Relaxed crystal structures

BiSb2Se4 (R-3m), relaxed in r2SCAN+rVV10:
{"group": "R-3m", "cell": {"a": 4.234, "c": 37.834}, "sites": [["Bi", "3a", 0, 0, 0], ["Sb", "6c", 0, 0, 0.4286], ["Se", "6c", 0, 0, 0.1309], ["Se", "6c", 0, 0, 0.2889]]}
